Relaxed structures from a DFT study of interstitial Cu at the 90° Shockley partial in Ge (Fd-3m)

They can include metastable forms and reference structures, such as a clean host or a free molecule. Learned potentials proposed many of the starting structures, and made any amorphous part.

The defect in the dipole's cell (CuGe576, charge -1), relaxed in r2SCAN:
577
Lattice="19.6782 -19.7375 0.0104 21.9969 19.7375 -0.0297 0 0 16.0607" pbc="T T T"
Ge 20.509 -16.857 0.013
Ge 22.79 -16.018 0.012
Ge 15.739 -13.571 0.009
Ge 22.7 -13.559 0.008
Ge 18.055 -12.743 0.012
Ge 24.978 -12.69 0.006
Ge 11.027 -10.274 0.013
Ge 18.019 -10.278 0.008
Ge 24.952 -10.248 0.003
Ge 20.339 -9.46 0.007
Ge 20.361 -7.003 0.008
Ge 27.272 -6.986 -0.005
Ge 15.736 -6.155 0.001
Ge 22.678 -6.183 0.005
Ge 29.58 -6.181 0.014
Ge 8.613 -6.147 0.007
Ge 15.833 -3.687 0.002
Ge 22.768 -3.734 0.007
Ge 29.617 -3.735 0.028
Ge 3.832 -2.879 0.018
Ge 18.203 -2.881 0.002
Ge 25.062 -2.881 0.004
Ge 18.509 -0.428 0.008
Ge 1.135 0.413 0.029
Ge 20.841 0.406 -0.011
Ge 35.53 2.815 -0.003
Ge 7.675 2.918 -0.006
Ge 21.153 2.859 0.001
Ge 14.357 3.018 0.016
Ge 23.504 3.686 0
Ge 30.62 3.663 0.042
Ge 37.831 3.7 -0.008
Ge 16.661 3.761 0.003
Ge 23.614 6.149 -0.003
Ge 30.692 6.147 0.014
Ge 16.724 6.197 0.005
Ge 19.031 7 -0.003
Ge 25.955 6.964 -0.005
Ge 33.029 6.971 -0.014
Ge 19.051 9.448 0
Ge 25.986 9.435 -0.006
Ge 12.161 9.46 -0.015
Ge 14.461 10.256 0.022
Ge 21.355 10.275 -0.009
Ge 28.318 10.256 0.006
Ge 21.318 12.733 -0.011
Ge 28.291 12.734 -0.007
Ge 16.726 13.501 -0.018
Ge 23.623 13.559 -0.014
Ge 23.527 16.02 -0.015
Ge 18.901 16.832 -0.018
Ge 31.931 -2.968 0.148
Ge 3.499 -0.415 0.08
Ge 7.951 0.449 0.07
Ge 14.435 12.688 0.056
Ge 13.918 0.64 0.273
Ge 32.523 -0.626 0.686
Ge 11.601 0.65 1.305
Ge 34.827 -0.64 1.73
Ge 11.043 3.003 1.841
Ge 12.198 -6.084 1.942
Ge 12.232 -3.579 1.874
Ge 28.78 -0.444 1.889
Ge 24.247 0.371 1.939
Ge 8.719 7.071 1.936
Ge 17.052 -16.857 2.019
Ge 19.345 -16.017 2.022
Ge 19.239 -13.56 2.016
Ge 26.128 -13.525 1.998
Ge 14.512 -12.796 2.016
Ge 21.541 -12.733 2.014
Ge 14.506 -10.299 2.008
Ge 21.505 -10.277 2.011
Ge 28.38 -10.244 1.981
Ge 16.843 -9.466 2.019
Ge 30.693 -9.489 2
Ge 9.841 -9.438 2.024
Ge 23.807 -9.44 2.012
Ge 30.685 -7.07 2.007
Ge 16.873 -6.987 2.022
Ge 23.832 -6.99 2.009
Ge 9.844 -6.929 2.011
Ge 19.215 -6.176 2.019
Ge 26.142 -6.166 2.002
Ge 5.035 -3.691 2.032
Ge 19.315 -3.709 2.026
Ge 26.219 -3.715 1.988
Ge 35.233 -3.029 2.01
Ge 21.656 -2.884 2.014
Ge 28.534 -2.905 2.033
Ge 7.357 -2.829 2.042
Ge 14.675 -2.819 1.987
Ge 21.902 -0.426 2.021
Ge 17.483 0.419 2.04
Ge 39.377 0.417 1.985
Ge 24.646 2.82 1.994
Ge 4.268 2.886 2.013
Ge 17.718 2.875 2.015
Ge 34.175 3.532 1.993
Ge 27.053 3.609 1.971
Ge 20.042 3.697 2.009
Ge 6.512 3.77 1.978
Ge 13.272 3.898 1.997
Ge 27.134 6.101 1.982
Ge 34.171 6.056 1.987
Ge 20.149 6.154 2.005
Ge 13.301 6.303 2.01
Ge 29.495 6.924 2.033
Ge 15.612 7.032 2.013
Ge 22.471 6.985 2.002
Ge 22.503 9.448 2.001
Ge 29.506 9.425 2.017
Ge 15.614 9.46 2.024
Ge 17.908 10.275 2.007
Ge 24.824 10.273 1.998
Ge 17.869 12.719 2.005
Ge 24.798 12.741 1.998
Ge 20.156 13.551 1.998
Ge 27.117 13.577 2
Ge 20.056 16.002 1.989
Ge 22.334 16.843 1.99
Ge 22.024 19.307 2
Ge 32.972 -6.273 2.1
Ge 15.171 -0.387 2.084
Ge 4.674 0.434 2.086
Ge 31.718 2.753 2.097
Ge 32.958 -3.848 2.16
Ge 7.087 -0.357 2.195
Ge 31.106 0.334 2.45
Ge 11.738 -0.357 3.607
Ge 35.776 0.352 3.828
Ge 11.129 -2.766 3.909
Ge 38.186 -0.44 3.935
Ge 27.668 0.381 3.898
Ge 9.888 3.856 3.861
Ge 9.875 6.28 3.92
Ge 20.518 -16.853 4.029
Ge 22.796 -16.011 4.03
Ge 15.734 -13.586 4.019
Ge 22.695 -13.56 4.022
Ge 18.053 -12.752 4.022
Ge 24.981 -12.727 4.016
Ge 11.009 -10.308 4.025
Ge 18.025 -10.285 4.02
Ge 24.942 -10.284 4.015
Ge 20.346 -9.462 4.019
Ge 27.234 -9.463 3.998
Ge 13.336 -9.433 4.007
Ge 20.378 -7 4.018
Ge 27.234 -7.036 4.007
Ge 13.35 -6.928 3.985
Ge 29.544 -6.303 4.012
Ge 22.698 -6.167 4.016
Ge 8.683 -6.058 4.029
Ge 15.711 -6.134 4.027
Ge 29.562 -3.898 4.016
Ge 36.342 -3.78 4.044
Ge 15.781 -3.652 4.037
Ge 22.801 -3.71 4.011
Ge 8.67 -3.536 4.022
Ge 3.802 -2.89 4.029
Ge 18.173 -2.869 4.034
Ge 25.125 -2.884 4.003
Ge 3.48 -0.425 4.034
Ge 25.338 -0.425 3.962
Ge 1.155 0.422 4.008
Ge 28.171 2.808 4.026
Ge 35.492 2.823 3.973
Ge 14.293 2.907 3.981
Ge 21.16 2.863 4.017
Ge 7.623 3.017 4.013
Ge 16.606 3.707 4.018
Ge 23.515 3.686 3.997
Ge 37.815 3.682 3.987
Ge 16.701 6.161 4.018
Ge 23.625 6.154 4.003
Ge 33.003 6.919 4.006
Ge 19.012 6.977 4.011
Ge 25.974 6.965 3.989
Ge 12.162 7.075 4.013
Ge 19.04 9.429 4.009
Ge 26.005 9.448 3.998
Ge 12.155 9.493 4.02
Ge 14.469 10.245 4.038
Ge 21.344 10.264 4.009
Ge 28.341 10.295 4.012
Ge 21.309 12.722 4.006
Ge 28.338 12.791 4.004
Ge 16.724 13.516 4.024
Ge 23.611 13.548 4.002
Ge 23.506 16.006 3.997
Ge 18.907 16.844 3.997
Ge 18.47 -0.414 4.1
Ge 14.031 0.444 4.064
Ge 20.83 0.411 4.054
Ge 30.62 3.565 4.139
Ge 30.649 6.073 4.074
Ge 14.451 12.667 4.072
Ge 31.794 -3.003 4.183
Ge 8.052 0.628 4.299
Ge 31.255 -0.652 4.751
Ge 10.36 0.641 5.342
Ge 28.918 -0.642 5.726
Ge 34.902 -0.456 5.948
Ge 39.359 0.407 5.941
Ge 10.922 2.983 5.87
Ge 17.024 -16.867 6.03
Ge 19.326 -16.03 6.035
Ge 19.229 -13.57 6.033
Ge 26.127 -13.51 6.038
Ge 14.556 -12.746 6.025
Ge 21.533 -12.743 6.032
Ge 14.529 -10.267 6.012
Ge 21.496 -10.286 6.03
Ge 28.387 -10.256 6
Ge 23.799 -9.457 6.022
Ge 30.687 -9.459 6.037
Ge 9.838 -9.449 6.035
Ge 16.862 -9.45 6.025
Ge 16.892 -6.98 6.022
Ge 23.819 -7.009 6.025
Ge 30.68 -7.038 6.043
Ge 9.843 -6.943 6.033
Ge 19.234 -6.169 6.025
Ge 26.125 -6.201 6.017
Ge 12.19 -6.095 6.009
Ge 26.182 -3.764 6.018
Ge 5.017 -3.713 6.026
Ge 19.341 -3.708 6.024
Ge 12.217 -3.591 5.985
Ge 28.487 -3.019 6.003
Ge 21.69 -2.877 6.022
Ge 35.173 -2.926 6.025
Ge 7.317 -2.825 6.018
Ge 21.983 -0.424 6.031
Ge 24.326 0.413 6.009
Ge 4.275 2.899 6.026
Ge 17.702 2.87 6.03
Ge 24.636 2.867 6.018
Ge 13.232 3.744 5.997
Ge 20.036 3.692 6.021
Ge 27.012 3.677 6.011
Ge 34.319 3.658 6.022
Ge 6.523 3.793 6.042
Ge 27.113 6.147 6.014
Ge 34.234 6.135 6.01
Ge 13.268 6.19 6.005
Ge 20.146 6.154 6.019
Ge 8.735 7.05 5.956
Ge 15.577 6.987 6.026
Ge 22.472 6.975 6.013
Ge 29.468 6.956 6.047
Ge 15.597 9.426 6.041
Ge 22.502 9.438 6.013
Ge 29.499 9.445 6.026
Ge 17.9 10.241 6.018
Ge 24.825 10.257 6.008
Ge 17.874 12.683 6.015
Ge 24.792 12.726 6.006
Ge 20.152 13.551 6.011
Ge 27.108 13.559 6.01
Ge 20.063 16.009 6.007
Ge 22.344 16.848 6.006
Ge 22.046 19.316 5.98
Ge 32.982 -6.27 6.086
Ge 32.954 -3.849 6.135
Ge 14.627 -2.817 6.069
Ge 6.805 -0.386 6.126
Ge 4.505 0.431 6.065
Ge 17.301 0.427 6.106
Ge 31.996 2.791 6.137
Ge 14.879 -0.348 6.208
Ge 32.629 0.38 6.453
Ge 10.226 -0.391 7.619
Ge 27.947 0.339 7.838
Ge 10.848 -2.804 7.915
Ge 36.048 0.373 7.924
Ge 9.89 3.844 7.911
Ge 20.512 -16.857 8.043
Ge 22.791 -16.018 8.042
Ge 15.74 -13.568 8.04
Ge 22.701 -13.559 8.039
Ge 18.058 -12.739 8.042
Ge 24.979 -12.691 8.037
Ge 11.01 -10.302 8.044
Ge 18.025 -10.271 8.039
Ge 24.952 -10.248 8.034
Ge 13.346 -9.458 8.022
Ge 20.347 -9.45 8.037
Ge 27.253 -9.428 8.009
Ge 13.378 -6.969 7.999
Ge 20.377 -6.987 8.038
Ge 27.272 -6.988 8.026
Ge 15.732 -6.162 8.031
Ge 22.702 -6.162 8.035
Ge 29.58 -6.184 8.046
Ge 8.612 -6.147 8.037
Ge 36.328 -3.8 8.007
Ge 8.527 -3.67 8.026
Ge 15.833 -3.692 8.032
Ge 22.807 -3.7 8.036
Ge 3.832 -2.878 8.048
Ge 18.206 -2.882 8.033
Ge 25.141 -2.878 8.028
Ge 18.521 -0.429 8.04
Ge 25.517 -0.432 7.964
Ge 38.352 -0.439 7.984
Ge 20.861 0.41 8.022
Ge 28.209 2.807 7.981
Ge 35.531 2.813 8.031
Ge 7.675 2.918 8.024
Ge 21.155 2.864 8.031
Ge 14.354 3.019 8.046
Ge 23.505 3.692 8.03
Ge 37.832 3.702 8.023
Ge 16.658 3.764 8.034
Ge 30.652 6.083 8.041
Ge 16.722 6.2 8.035
Ge 23.613 6.155 8.027
Ge 9.867 6.266 7.965
Ge 33.002 6.929 8.017
Ge 12.166 7.039 8.008
Ge 19.03 7.002 8.028
Ge 25.956 6.967 8.025
Ge 19.051 9.448 8.03
Ge 25.984 9.437 8.024
Ge 12.16 9.46 8.016
Ge 14.463 10.249 8.05
Ge 21.355 10.275 8.021
Ge 28.318 10.254 8.037
Ge 21.319 12.733 8.019
Ge 28.29 12.734 8.023
Ge 16.724 13.502 8.012
Ge 23.623 13.559 8.015
Ge 23.527 16.02 8.014
Ge 18.9 16.83 8.012
Ge 29.613 -3.737 8.056
Ge 3.501 -0.414 8.11
Ge 1.138 0.414 8.058
Ge 7.95 0.449 8.1
Ge 30.624 3.58 8.067
Ge 14.438 12.679 8.082
Ge 31.929 -2.985 8.178
Ge 13.909 0.642 8.304
Ge 32.504 -0.646 8.714
Ge 11.595 0.651 9.336
Ge 34.807 -0.637 9.759
Ge 12.23 -3.58 9.903
Ge 11.04 3.005 9.872
Ge 17.057 -16.856 10.047
Ge 19.242 -13.558 10.046
Ge 26.128 -13.525 10.029
Ge 14.509 -12.799 10.046
Ge 21.543 -12.731 10.044
Ge 14.505 -10.301 10.039
Ge 21.508 -10.273 10.041
Ge 28.379 -10.244 10.014
Ge 16.843 -9.465 10.048
Ge 30.692 -9.489 10.032
Ge 23.811 -9.436 10.042
Ge 30.683 -7.069 10.04
Ge 23.839 -6.984 10.042
Ge 9.844 -6.931 10.04
Ge 19.222 -6.171 10.048
Ge 26.149 -6.163 10.036
Ge 12.197 -6.086 9.971
Ge 26.24 -3.709 10.041
Ge 35.23 -3.028 10.038
Ge 21.679 -2.877 10.044
Ge 14.673 -2.819 10.015
Ge 21.968 -0.422 10.027
Ge 28.807 -0.441 9.985
Ge 24.35 0.398 9.987
Ge 39.384 0.417 10.01
Ge 4.269 2.886 10.043
Ge 17.717 2.877 10.043
Ge 24.66 2.853 10.027
Ge 34.177 3.524 10.027
Ge 27.056 3.64 10.016
Ge 20.041 3.699 10.039
Ge 6.512 3.77 10.009
Ge 13.27 3.898 10.028
Ge 34.164 6.047 10.021
Ge 27.131 6.122 10.023
Ge 20.149 6.156 10.035
Ge 13.3 6.304 10.04
Ge 15.611 7.033 10.044
Ge 22.471 6.985 10.035
Ge 8.719 7.072 9.968
Ge 22.503 9.448 10.032
Ge 29.509 9.42 10.042
Ge 17.908 10.275 10.036
Ge 24.824 10.274 10.029
Ge 17.87 12.718 10.033
Ge 24.797 12.742 10.027
Ge 20.157 13.55 10.028
Ge 27.116 13.579 10.029
Ge 20.057 16.001 10.018
Ge 22.335 16.843 10.019
Ge 22.028 19.307 10.027
Ge 19.348 -16.015 10.051
Ge 9.84 -9.442 10.053
Ge 16.877 -6.985 10.051
Ge 32.977 -6.291 10.125
Ge 5.035 -3.69 10.061
Ge 19.328 -3.703 10.052
Ge 28.554 -2.904 10.076
Ge 7.356 -2.828 10.072
Ge 15.166 -0.387 10.108
Ge 4.674 0.434 10.117
Ge 17.478 0.42 10.062
Ge 31.714 2.759 10.142
Ge 29.495 6.914 10.068
Ge 15.614 9.46 10.055
Ge 32.966 -3.873 10.179
Ge 7.087 -0.356 10.226
Ge 31.114 0.349 10.427
Ge 11.736 -0.357 11.636
Ge 11.129 -2.766 11.938
Ge 35.788 0.35 11.851
Ge 9.887 3.857 11.893
Ge 15.735 -13.586 12.047
Ge 24.982 -12.725 12.046
Ge 18.027 -10.284 12.05
Ge 24.943 -10.281 12.046
Ge 20.348 -9.46 12.049
Ge 27.234 -9.458 12.03
Ge 13.336 -9.432 12.037
Ge 20.38 -6.998 12.049
Ge 27.235 -7.03 12.045
Ge 13.35 -6.927 12.014
Ge 29.545 -6.294 12.045
Ge 22.7 -6.164 12.049
Ge 22.805 -3.707 12.049
Ge 25.13 -2.881 12.048
Ge 25.349 -0.423 12.05
Ge 38.195 -0.44 11.959
Ge 1.156 0.422 12.038
Ge 27.673 0.388 11.975
Ge 35.5 2.82 12.005
Ge 14.293 2.907 12.01
Ge 21.162 2.862 12.042
Ge 7.623 3.017 12.044
Ge 16.606 3.708 12.047
Ge 23.517 3.683 12.04
Ge 37.82 3.682 12.014
Ge 16.701 6.162 12.049
Ge 23.627 6.153 12.037
Ge 9.875 6.28 11.952
Ge 33.003 6.92 12.04
Ge 19.012 6.977 12.042
Ge 25.973 6.973 12.031
Ge 12.162 7.074 12.044
Ge 19.04 9.428 12.039
Ge 26.004 9.454 12.03
Ge 21.344 10.264 12.04
Ge 28.341 10.295 12.039
Ge 21.309 12.722 12.037
Ge 28.338 12.791 12.031
Ge 23.611 13.548 12.033
Ge 23.506 16.006 12.027
Ge 18.909 16.843 12.025
Ge 20.519 -16.852 12.059
Ge 22.797 -16.01 12.06
Ge 22.696 -13.559 12.052
Ge 18.054 -12.751 12.051
Ge 11.009 -10.307 12.056
Ge 8.683 -6.057 12.058
Ge 15.711 -6.133 12.055
Ge 29.573 -3.885 12.069
Ge 36.345 -3.783 12.069
Ge 15.782 -3.651 12.062
Ge 8.67 -3.536 12.051
Ge 3.802 -2.89 12.059
Ge 18.174 -2.868 12.057
Ge 3.481 -0.425 12.065
Ge 18.478 -0.413 12.109
Ge 14.03 0.444 12.09
Ge 20.843 0.409 12.056
Ge 28.166 2.817 12.064
Ge 30.649 6.074 12.113
Ge 12.155 9.493 12.051
Ge 14.47 10.245 12.071
Ge 14.452 12.666 12.105
Ge 16.725 13.515 12.051
Ge 31.819 -3.017 12.192
Ge 30.616 3.568 12.185
Ge 8.052 0.628 12.33
Ge 31.251 -0.675 12.702
Ge 10.36 0.641 13.373
Ge 28.955 -0.611 13.777
Ge 10.923 2.983 13.9
Ge 14.531 -10.263 14.042
Ge 28.388 -10.255 14.031
Ge 12.192 -6.092 14.038
Ge 12.219 -3.589 14.013
Ge 7.318 -2.825 14.048
Ge 34.923 -0.468 13.965
Ge 21.948 -0.428 14.047
Ge 39.361 0.407 13.969
Ge 13.233 3.743 14.027
Ge 20.038 3.689 14.05
Ge 34.325 3.665 14.046
Ge 27.115 6.142 14.049
Ge 34.241 6.144 14.042
Ge 13.269 6.189 14.036
Ge 20.146 6.151 14.049
Ge 22.472 6.974 14.045
Ge 8.735 7.051 13.986
Ge 22.502 9.437 14.044
Ge 17.9 10.241 14.049
Ge 24.824 10.259 14.041
Ge 17.874 12.683 14.045
Ge 24.792 12.727 14.037
Ge 20.152 13.551 14.042
Ge 27.109 13.557 14.039
Ge 20.063 16.01 14.038
Ge 22.344 16.848 14.036
Ge 22.047 19.316 14.01
Ge 17.025 -16.867 14.06
Ge 19.326 -16.03 14.064
Ge 19.229 -13.569 14.063
Ge 26.127 -13.509 14.069
Ge 14.561 -12.742 14.055
Ge 21.533 -12.742 14.062
Ge 21.497 -10.284 14.06
Ge 23.801 -9.452 14.053
Ge 30.687 -9.457 14.067
Ge 9.839 -9.444 14.064
Ge 16.863 -9.449 14.054
Ge 16.889 -6.98 14.051
Ge 23.821 -7.004 14.059
Ge 30.681 -7.036 14.074
Ge 9.844 -6.94 14.061
Ge 32.982 -6.263 14.118
Ge 19.228 -6.172 14.053
Ge 26.126 -6.183 14.052
Ge 5.017 -3.714 14.056
Ge 19.332 -3.711 14.051
Ge 26.178 -3.743 14.076
Ge 28.49 -2.986 14.052
Ge 21.673 -2.881 14.053
Ge 35.184 -2.932 14.052
Ge 14.629 -2.816 14.097
Ge 4.504 0.431 14.096
Ge 17.309 0.425 14.124
Ge 24.273 0.383 14.081
Ge 24.628 2.836 14.056
Ge 4.274 2.899 14.057
Ge 17.704 2.869 14.058
Ge 27.001 3.668 14.052
Ge 6.523 3.794 14.073
Ge 15.577 6.988 14.058
Ge 29.471 6.966 14.084
Ge 15.597 9.428 14.075
Ge 29.497 9.451 14.053
Ge 32.959 -3.841 14.167
Ge 6.806 -0.386 14.157
Ge 14.885 -0.348 14.231
Ge 32 2.806 14.185
Ge 32.649 0.374 14.435
Ge 10.229 -0.391 15.65
Ge 29.821 0.719 15.778
Ge 10.851 -2.804 15.945
Ge 36.051 0.376 15.947
Ge 9.891 3.843 15.941
Ge 27.253 -9.426 16.038
Ge 13.385 -6.957 16.029
Ge 36.33 -3.803 16.039
Ge 25.43 -0.471 16.038
Ge 38.354 -0.436 16.013
Cu 27.569 0.334 16.008
Ge 28.232 2.795 15.994
Ge 9.868 6.265 15.995
Ge 12.167 7.039 16.038
Ge 13.358 -9.44 16.052
Ge 8.529 -3.67 16.057
